Relaxed point defects in Sr2Si5N8 (Pmn21)

Each is one defect in a periodic cell, named by the atoms that it adds and removes. Nearby atoms may have rearranged, and its site needn't be the most stable one. Unless it was free, the lattice is the bulk crystal's, which may come from another functional.

B in place of one Si atom (BN64Si39Sr16, charge -1), loosely relaxed in r2SCAN:
120
Lattice="0 6.8339 -9.3316 0 6.8339 9.3316 11.4149 6.8339 0" pbc="T T T"
N 1.447 7.434 -7.737
Si 4.286 9.114 -7.614
N 2.85 9.67 -6.767
N 5.712 9.742 -6.794
N 8.579 12.465 -6.173
Sr 0.008 6.038 -5.903
Si 8.563 10.911 -5.581
Si 2.814 10.924 -5.533
Si 0.034 9.721 -4.988
Si 5.696 9.714 -5.024
Sr 8.569 14.547 -4.672
Sr 2.843 7.741 -4.648
N 7.135 10.633 -4.565
N 9.98 10.595 -4.558
N 4.274 10.65 -4.565
N 5.693 8.146 -4.455
N 1.433 10.64 -4.488
N 11.395 14.965 -4.459
N 1.407 6.233 -3.051
N 4.289 13.091 -3.062
N 7.112 13.072 -3.067
N 10.003 13.052 -3.068
Si 1.437 4.554 -2.958
N 4.295 6.247 -3.039
Si 5.712 7.211 -3.009
B 1.412 11.389 -2.955
Si 4.19 11.407 -2.958
Si 7.12 11.393 -2.959
Si 9.972 11.375 -2.96
Si 5.703 14.047 -3.01
Si 11.408 14.037 -3.009
N 2.749 10.815 -2.177
N 0.079 10.853 -2.172
N 2.859 3.925 -2.131
N 5.669 10.847 -2.125
N 8.545 10.755 -2.131
N 11.413 10.821 -2.121
N 5.749 8.03 -1.51
N 5.721 14.862 -1.509
N 11.4 14.86 -1.511
Sr 2.827 14.423 -1.253
Sr 2.833 7.648 -1.217
Sr 8.571 7.621 -1.236
Sr 8.57 14.468 -1.224
Si 0.023 9.609 -0.971
Si 0.019 2.72 -0.924
Si 5.698 9.588 -0.926
Si 5.712 16.414 -0.916
Si 2.858 3.96 -0.362
Si 2.823 10.817 -0.427
Si 8.565 10.787 -0.363
Si 8.57 17.635 -0.373
Sr 0.003 5.952 0.01
Sr 5.707 5.961 -0.002
Sr 0.025 12.752 -0.034
Sr 5.692 12.786 -0.004
N 1.424 3.043 0.108
N 4.29 3.035 0.106
N 9.995 9.835 0.086
N 1.418 9.879 0.096
N 4.262 9.867 0.073
N 7.121 9.88 0.105
N 7.137 16.704 0.099
N 10.01 16.723 0.087
N 2.865 5.527 0.204
N 8.544 5.531 0.208
N 2.868 12.364 0.215
N 8.589 12.352 0.21
N 1.453 7.435 1.582
N 4.266 7.435 1.595
N 7.155 7.431 1.622
N 9.98 7.42 1.605
N 4.269 14.268 1.625
N 7.156 14.262 1.587
N 9.974 14.27 1.595
Si 1.42 2.279 1.715
Si 2.857 6.457 1.655
Si 8.566 6.457 1.66
Si 1.419 9.114 1.693
Si 4.283 9.117 1.689
Si 7.125 9.111 1.705
Si 10.01 9.1 1.712
Si 2.856 13.297 1.661
Si 8.571 13.292 1.655
Si 7.127 15.941 1.702
Si 10.008 15.949 1.69
N 0.006 2.907 2.549
N 0.005 9.734 2.539
N 2.854 9.668 2.546
N 5.703 9.747 2.527
N 8.568 9.669 2.54
N 8.566 16.497 2.539
N 2.846 5.635 3.152
N 2.84 12.481 3.165
N 8.552 12.478 3.157
Sr 5.72 12.878 3.442
Sr 0.055 5.971 3.488
Sr 5.682 6.032 3.451
Si 2.855 10.924 3.75
Si 8.575 10.923 3.75
Si 0.013 9.68 4.31
Si 5.709 9.706 4.297
Sr 2.828 7.673 4.682
Sr 8.592 14.542 4.668
N 1.433 10.632 4.769
N 7.149 10.622 4.763
N 9.996 10.648 4.763
N 4.287 10.65 4.765
N 0.058 8.113 4.882
N 5.71 8.143 4.871
N 1.378 6.07 6.218
N 7.115 13.066 6.238
Si 0.051 7.129 6.318
N 9.988 13.088 6.295
Si 4.277 11.401 6.376
Si 7.166 11.389 6.365
Si 10.038 11.399 6.374
N 5.719 10.839 7.212
N 8.587 10.765 7.195
N 0.088 8.003 7.805

B in place of one Si atom (BN64Si39Sr16, charge +1), loosely relaxed in r2SCAN:
120
Lattice="0 6.8339 -9.3316 0 6.8339 9.3316 11.4149 6.8339 0" pbc="T T T"
Si 4.304 9.11 -7.615
N 1.435 7.414 -7.514
N 2.872 9.7 -6.781
N 5.714 9.723 -6.762
N 8.504 12.466 -6.161
Sr 11.299 12.928 -5.769
Si 8.561 10.907 -5.567
Si 2.845 10.968 -5.587
Si 5.645 9.695 -5.003
Si 11.394 16.558 -4.972
Sr 2.721 7.809 -4.778
Sr 8.535 14.583 -4.682
N 1.439 10.637 -4.558
N 4.288 10.734 -4.581
N 10.013 10.693 -4.563
N 7.162 10.506 -4.528
N 5.383 8.129 -4.434
N 11.35 15.012 -4.315
N 7.163 13.039 -3.124
N 10.253 13.148 -3.134
N 2.374 6.102 -3.022
Si 5.455 7.208 -3
Si 1.429 11.429 -2.968
Si 4.282 11.433 -2.956
Si 7.187 11.366 -2.967
Si 10.084 11.486 -2.968
N 4.317 13.112 -3.007
Si 5.762 14.031 -3.01
B 11.064 14.373 -3.019
Si 1.631 4.491 -2.941
N 3.97 6.025 -2.923
N 2.899 3.624 -2.091
N 0.123 4.11 -2.099
N 2.855 10.812 -2.135
N 5.728 10.833 -2.135
N 8.653 10.835 -2.139
N 11.394 17.729 -2.132
N 11.365 14.88 -1.677
N 5.478 8.018 -1.515
N 11.375 8.072 -1.529
N 5.83 14.832 -1.498
Sr 8.592 7.644 -1.192
Sr 2.878 14.466 -1.234
Sr 8.558 14.474 -1.203
Sr 2.774 7.73 -1.132
Si 11.398 16.418 -0.989
Si 0.035 2.781 -0.908
Si 5.661 9.579 -0.934
Si 5.753 16.371 -0.879
Si 2.821 10.833 -0.372
Si 8.571 10.808 -0.374
Si 8.565 17.647 -0.369
Si 2.878 3.894 -0.324
Sr 11.399 12.848 -0.091
Sr 5.657 5.932 -0.012
N 1.408 9.845 0.046
N 7.142 9.811 0.035
Sr 5.708 12.771 0.014
N 1.444 2.97 0.144
N 4.342 3.031 0.129
N 4.275 9.941 0.114
N 10.021 9.912 0.113
Sr 0.009 12.797 0.057
N 7.157 16.702 0.13
N 9.99 16.692 0.058
N 2.854 5.48 0.191
N 8.586 5.536 0.214
N 2.729 12.383 0.227
N 8.488 12.36 0.22
N 1.433 7.438 1.491
N 4.239 14.28 1.528
N 9.955 14.27 1.531
Si 2.832 6.453 1.623
N 4.238 7.439 1.562
N 7.134 7.42 1.579
N 9.948 7.445 1.629
Si 8.544 6.456 1.666
Si 1.402 9.111 1.669
Si 4.275 9.119 1.691
Si 7.121 9.098 1.673
Si 10.002 9.126 1.718
Si 2.852 13.29 1.683
Si 8.549 13.299 1.662
N 7.134 14.265 1.665
Si 7.135 15.944 1.736
Si 10 15.946 1.676
Si 1.415 2.264 1.763
N -0.001 9.746 2.51
N 2.829 9.66 2.534
N 5.707 9.73 2.511
N 8.547 9.686 2.522
N 11.409 9.726 2.588
N 8.585 16.495 2.555
N 2.793 5.682 3.145
N 3.039 12.464 3.158
N 8.592 12.495 3.166
Sr 5.71 6.036 3.415
Sr 5.686 12.868 3.42
Sr 11.409 12.892 3.4
Si 2.874 10.925 3.731
Si 8.561 10.936 3.735
Si -0.001 9.737 4.282
Si 5.73 9.671 4.27
Sr 2.866 7.726 4.679
N 7.139 10.624 4.745
Sr 8.511 14.559 4.66
N 4.271 10.536 4.773
N 1.428 10.7 4.75
N 9.967 10.664 4.776
N 5.763 8.118 4.864
N 11.405 15.007 4.852
N 1.379 6.27 6.241
N 6.823 13.035 6.198
Si 7.094 11.373 6.345
N 9.939 13.131 6.259
Si 11.385 14.079 6.305
Si 4.262 11.145 6.405
Si 9.952 11.447 6.365
N 5.719 10.761 7.219
N 8.528 10.83 7.193

B in place of one Si atom (BN64Si39Sr16, charge +3), loosely relaxed in r2SCAN:
120
Lattice="0 6.8339 -9.3316 0 6.8339 9.3316 11.4149 6.8339 0" pbc="T T T"
N 1.432 7.426 -7.553
Si 4.302 9.111 -7.593
N 2.86 9.699 -6.776
N 5.716 9.752 -6.772
N 8.531 12.491 -6.156
Sr 11.305 12.94 -5.804
Si 8.565 10.932 -5.577
Si 2.836 10.979 -5.599
Si 5.667 9.755 -5.027
Si 11.39 16.555 -4.969
Sr 2.74 7.948 -4.772
Sr 8.551 14.594 -4.666
N 1.438 10.638 -4.562
N 4.264 10.709 -4.579
N 10.012 10.691 -4.568
N 5.475 8.166 -4.455
N 7.157 10.564 -4.541
N 11.379 14.998 -4.316
N 7.157 13.067 -3.1
N 10.266 13.135 -3.099
N 3.695 5.913 -2.975
N 2.413 5.994 -3.031
Si 5.715 7.372 -3.017
Si 1.423 11.421 -2.968
Si 4.271 11.422 -2.956
Si 7.181 11.39 -2.964
Si 10.063 11.479 -2.973
N 4.312 13.097 -3.026
Si 5.739 14.038 -3.008
B 11.083 14.355 -3.012
Si 1.555 4.275 -2.932
N 2.869 3.534 -2.084
N 0.086 4.058 -2.091
N 2.847 10.806 -2.124
N 5.722 10.826 -2.142
N 8.638 10.84 -2.14
N 11.388 17.721 -2.136
N 0.02 8.035 -1.672
N 5.54 8.01 -1.499
N 11.391 8.054 -1.516
N 5.779 14.848 -1.501
Sr 8.666 7.668 -1.159
Sr 2.85 14.438 -1.239
Sr 8.537 14.485 -1.21
Sr 2.781 7.85 -1.061
Si 11.404 16.417 -0.991
Si 0.009 2.752 -0.876
Si 5.674 9.605 -0.919
Si 5.74 16.371 -0.855
Si 8.566 10.818 -0.374
Si 2.826 10.851 -0.359
Si 8.566 17.645 -0.368
Si 2.861 3.875 -0.304
Sr 11.357 12.841 -0.09
Sr 5.728 5.919 0.03
N 7.137 9.828 0.043
Sr 5.701 12.79 0.017
N 9.99 16.681 0.048
N 4.323 3.028 0.149
N 2.853 5.506 0.092
N 1.406 9.872 0.055
N 4.264 9.908 0.095
N 10.004 9.906 0.117
Sr 0.015 12.774 0.067
N 7.146 16.717 0.126
N 1.42 2.992 0.161
N 8.577 5.534 0.217
N 8.507 12.371 0.216
N 2.794 12.385 0.267
N 1.446 7.448 1.455
N 4.242 7.433 1.522
Si 2.835 6.452 1.58
N 7.14 7.428 1.585
N 9.953 7.451 1.602
N 4.256 14.275 1.621
N 7.142 14.285 1.638
N 9.959 14.272 1.569
Si 8.552 6.464 1.666
Si 1.401 9.121 1.667
Si 4.279 9.11 1.685
Si 7.125 9.104 1.676
Si 9.995 9.128 1.725
Si 2.85 13.306 1.719
Si 8.547 13.304 1.66
Si 9.997 15.95 1.672
Si 7.137 15.962 1.732
Si 1.402 2.27 1.768
N -0.001 9.747 2.507
N 2.838 9.666 2.528
N 5.702 9.734 2.502
N 8.543 9.683 2.531
N 8.585 16.516 2.548
N 11.401 9.726 2.594
N 2.804 5.674 3.095
N 2.937 12.503 3.23
N 8.556 12.494 3.164
Sr 5.719 6.053 3.42
Sr 5.74 12.886 3.402
Sr 11.413 12.87 3.385
Si 2.863 10.927 3.715
Si 8.559 10.935 3.736
Si 5.738 9.67 4.253
Si 11.389 16.551 4.265
Sr 8.592 14.581 4.621
Sr 2.851 7.693 4.664
N 7.135 10.61 4.749
N 4.279 10.572 4.757
N 1.434 10.653 4.753
N 9.963 10.658 4.777
N 5.715 8.131 4.869
N 11.401 14.998 4.854
N 1.379 6.261 6.239
N 6.842 13.011 6.158
Si 7.095 11.35 6.341
N 9.937 13.128 6.262
Si 11.386 14.068 6.31
Si 4.242 10.992 6.413
Si 9.948 11.445 6.365
N 5.698 10.787 7.242
N 8.52 10.826 7.193

B in place of one Si atom (BN64Si39Sr16, atomic moments summing to 0.7 μB), loosely relaxed in r2SCAN:
120
Lattice="0 6.8339 -9.3316 0 6.8339 9.3316 11.4149 6.8339 0" pbc="T T T"
N 1.447 7.438 -7.721
Si 4.289 9.127 -7.611
N 2.853 9.672 -6.755
N 5.714 9.739 -6.793
N 8.551 12.465 -6.168
Sr 0.007 6.035 -5.888
Si 8.558 10.908 -5.581
Si 2.815 10.933 -5.533
Si 0.016 9.71 -4.996
Si 5.693 9.717 -5.022
Sr 8.56 14.548 -4.663
Sr 2.848 7.736 -4.637
N 7.135 10.626 -4.56
N 9.98 10.587 -4.559
N 4.276 10.674 -4.565
N 5.678 8.147 -4.459
N 1.425 10.623 -4.483
N 11.383 14.962 -4.456
N 1.399 6.227 -3.054
N 9.997 13.043 -3.067
N 7.072 13.069 -3.06
Si 1.439 4.549 -2.959
N 4.302 6.249 -3.023
Si 5.717 7.216 -3.011
B 1.409 11.284 -2.962
Si 4.18 11.42 -2.956
Si 7.11 11.389 -2.959
Si 9.969 11.365 -2.96
N 4.23 13.114 -3.026
Si 11.4 14.032 -3.006
Si 5.673 14.058 -3.004
N 0.077 10.825 -2.171
N 2.738 10.814 -2.175
N 2.862 3.928 -2.126
N -0.001 3.966 -2.127
N 8.538 10.753 -2.133
N 5.653 10.853 -2.127
N 5.774 8.034 -1.511
N 11.398 14.848 -1.505
N 5.696 14.879 -1.505
Sr 8.508 7.633 -1.211
Sr 2.822 7.652 -1.223
Sr 8.564 14.467 -1.22
Sr 2.944 14.542 -1.118
Si 0.019 9.592 -0.958
Si 0.043 2.71 -0.922
Si 5.693 9.592 -0.93
Si 2.86 3.981 -0.358
Si 2.813 10.817 -0.417
Si 8.573 10.779 -0.368
Si 8.577 17.635 -0.371
Sr 0 5.949 -0.004
Sr 5.69 5.957 0.004
Sr 0.028 12.742 0.009
Sr 5.707 12.768 -0.009
N 1.436 3.046 0.117
N 4.293 3.056 0.108
N 9.997 9.792 0.066
N 1.412 9.878 0.098
N 4.255 9.861 0.069
N 7.118 9.89 0.1
N 7.142 16.71 0.098
N 10.007 16.711 0.09
N 2.862 5.545 0.203
N 8.562 5.531 0.206
N 8.621 12.34 0.213
N 2.852 12.365 0.213
N 1.449 7.444 1.581
N 4.263 7.436 1.624
N 7.162 7.438 1.59
N 9.985 7.408 1.625
N 4.257 14.283 1.567
N 7.161 14.26 1.563
N 9.978 14.264 1.615
Si 1.423 2.283 1.728
Si 2.849 6.464 1.659
Si 8.565 6.452 1.662
Si 1.418 9.12 1.696
Si 4.282 9.12 1.691
Si 7.124 9.118 1.699
Si 10.012 9.087 1.711
Si 2.855 13.297 1.662
Si 8.572 13.287 1.653
Si 7.128 15.94 1.698
Si 10.007 15.944 1.697
N 0.003 2.911 2.547
N 0.003 9.737 2.542
N 2.854 9.679 2.544
N 5.704 9.748 2.526
N 8.57 9.668 2.531
N 8.564 16.493 2.541
N 2.813 5.64 3.153
N 2.867 12.494 3.168
N 8.536 12.476 3.155
Sr 0.025 6.001 3.425
Sr 5.71 6.028 3.432
Sr 5.72 12.879 3.427
Si 2.862 10.935 3.748
Si 8.568 10.919 3.744
Si 0.021 9.688 4.307
Si 5.705 9.708 4.297
Sr 2.851 7.718 4.641
Sr 8.587 14.553 4.655
N 1.439 10.637 4.764
N 7.15 10.614 4.765
N 9.989 10.641 4.756
N 4.287 10.652 4.767
N 0.088 8.117 4.889
N 5.681 8.141 4.869
N 1.352 5.987 6.133
N 7.13 13.073 6.228
N 10.052 13.064 6.249
Si 0.058 7.168 6.326
Si 4.281 11.403 6.378
Si 7.17 11.393 6.36
Si 10.045 11.369 6.367
N 5.727 10.849 7.211
N 8.594 10.777 7.194
N 0.192 7.977 7.813
Si 5.721 9.598 8.418

B in place of one Si atom (BN64Si39Sr16, charge +2, atomic moments summing to 0.7 μB), loosely relaxed in r2SCAN:
120
Lattice="0 6.8339 -9.3316 0 6.8339 9.3316 11.4149 6.8339 0" pbc="T T T"
Si 4.305 9.118 -7.612
N 1.436 7.417 -7.491
N 2.87 9.71 -6.784
N 5.715 9.732 -6.764
N 8.524 12.472 -6.154
Sr 11.268 12.943 -5.787
Si 8.563 10.911 -5.566
Si 2.84 10.98 -5.592
Si 5.64 9.707 -5.008
Si 11.389 16.559 -4.972
Sr 2.697 7.889 -4.811
Sr 8.531 14.588 -4.675
N 1.437 10.639 -4.56
N 4.279 10.737 -4.584
N 10.017 10.695 -4.558
N 7.159 10.508 -4.53
N 5.359 8.135 -4.443
N 11.36 15.011 -4.312
N 7.159 13.037 -3.118
N 10.262 13.152 -3.117
N 3.898 5.973 -2.953
N 2.474 6.078 -3.023
Si 5.493 7.243 -3.014
Si 1.427 11.428 -2.966
Si 4.278 11.425 -2.954
Si 7.186 11.362 -2.966
Si 10.082 11.491 -2.966
N 4.316 13.103 -2.999
Si 5.755 14.025 -3.007
B 11.075 14.375 -3.014
Si 1.621 4.41 -2.941
N 2.894 3.59 -2.085
N 0.13 4.106 -2.095
N 2.85 10.809 -2.129
N 5.726 10.815 -2.141
N 8.655 10.838 -2.138
N 11.389 17.729 -2.135
N 11.407 14.875 -1.675
N 5.454 7.993 -1.514
N 11.372 8.073 -1.526
N 5.817 14.837 -1.499
Sr 8.651 7.66 -1.172
Sr 2.883 14.447 -1.223
Sr 8.55 14.468 -1.194
Sr 2.769 7.811 -1.076
Si 11.399 16.419 -0.991
Si 0.032 2.776 -0.896
Si 5.658 9.568 -0.936
Si 5.755 16.369 -0.866
Si 2.822 10.844 -0.365
Si 8.565 10.809 -0.374
Si 8.564 17.648 -0.37
Si 2.873 3.89 -0.31
Sr 11.371 12.849 -0.068
Sr 5.687 5.931 0.024
N 7.142 9.792 0.026
Sr 5.705 12.773 0.016
N 1.442 2.968 0.149
N 4.343 3.045 0.135
N 2.834 5.496 0.149
N 1.403 9.865 0.051
N 4.27 9.931 0.107
N 10.02 9.919 0.113
Sr 0.027 12.787 0.064
N 7.158 16.701 0.131
N 9.988 16.686 0.052
N 8.579 5.535 0.216
N 2.741 12.385 0.248
N 8.472 12.359 0.225
N 4.234 7.439 1.543
N 1.433 7.45 1.472
N 4.241 14.291 1.531
N 9.951 14.27 1.546
Si 2.826 6.458 1.604
N 7.13 7.412 1.598
N 9.945 7.449 1.598
Si 8.545 6.454 1.668
Si 1.399 9.122 1.669
Si 4.275 9.116 1.688
Si 7.121 9.09 1.671
Si 10 9.129 1.716
Si 2.858 13.302 1.699
Si 8.544 13.298 1.666
N 7.134 14.271 1.669
Si 7.137 15.949 1.739
Si 9.999 15.948 1.674
Si 1.411 2.265 1.768
N 2.831 9.666 2.533
N 5.705 9.726 2.504
N 8.545 9.683 2.519
N 11.413 16.587 2.51
N 11.405 9.726 2.588
N 8.587 16.501 2.554
N 2.788 5.686 3.124
N 3.046 12.483 3.184
N 8.582 12.493 3.169
Sr 5.714 6.03 3.418
Sr 5.708 12.877 3.399
Sr 11.405 12.89 3.397
Si 2.885 10.932 3.72
Si 8.56 10.932 3.732
Si 5.738 9.656 4.258
Si 11.411 16.574 4.277
Sr 2.866 7.706 4.672
N 7.142 10.601 4.745
N 1.434 10.721 4.745
Sr 8.526 14.565 4.652
N 4.278 10.529 4.768
N 9.964 10.662 4.775
N 5.748 8.111 4.866
N 0.018 8.181 4.856
N 6.793 13.016 6.143
N 1.383 6.269 6.247
N 9.944 13.136 6.248
Si 7.091 11.363 6.334
Si 11.393 14.081 6.306
Si 4.265 11.063 6.405
Si 9.95 11.452 6.361
N 5.716 10.765 7.23
N 8.522 10.842 7.19
